Relaxed structures: Fm-3m PbSe(100) on Fm-3m CaSe(100)

1 cell of PbSe(100) on 1 of CaSe(100), with [01-1] along [011]; the film is strained by −3.7% and −3.7% in the plane and +1.0% along its normal. The learned potential PET-MAD placed the film on the substrate, for up to three pairs of terminations. DFT then relaxed up to 6 Å on each side of the interface, with the rest of the substrate held and the rest of the film rigid, and the same atoms of each slab alone.

The interface (7 Ca, 8 Pb and 15 Se atoms), relaxed in r2SCAN+rVV10:
30
Lattice="4.1864 0 0 0 4.1864 0 0 0 56" pbc="T T F"
Se 2.094 2.092 6.771
Ca 0.001 4.185 6.883
Ca 2.094 2.093 9.736
Se 4.185 4.186 9.778
Ca 0 0 12.716
Se 2.093 2.093 12.716
Se 0 0 15.676
Ca 2.093 2.093 15.676
Ca 0 0 18.636
Se 2.093 2.093 18.636
Ca 2.095 2.091 21.581
Se 0.002 4.184 21.595
Se 2.097 2.089 24.544
Ca 0.004 4.183 24.555
Se 0.011 4.178 27.528
Pb 2.104 2.084 27.598
Se 2.097 2.087 30.706
Pb 0.003 4.181 30.678
Pb 2.094 2.089 33.76
Se 0.001 4.182 33.76
Se 2.094 2.089 36.864
Pb 0.001 4.182 36.864
Pb 2.094 2.089 39.968
Se 0.001 4.182 39.968
Se 2.094 2.089 43.071
Pb 0.001 4.182 43.071
Se 0 0.003 46.281
Pb 2.092 2.096 46.272
Se 2.097 2.076 49.205
Pb 0.001 4.169 49.209

The strained slab of Fm-3m PbSe(100) alone (8 Pb and 8 Se atoms), relaxed in r2SCAN+rVV10:
16
Lattice="4.1864 0 0 0 4.1864 0 0 0 35.84" pbc="T T F"
Pb 2.093 2.085 7.123
Se 0.003 4.18 7.132
Se 2.095 2.082 10.06
Pb 0.001 4.176 10.066
Pb 2.095 2.083 13.268
Se 0.002 4.176 13.268
Se 2.095 2.083 16.372
Pb 0.002 4.176 16.372
Pb 2.095 2.083 19.475
Se 0.002 4.176 19.475
Se 2.095 2.083 22.579
Pb 0.002 4.176 22.579
Pb 2.093 2.09 25.779
Se 0.001 4.183 25.788
Se 2.098 2.07 28.713
Pb 0.001 4.163 28.716
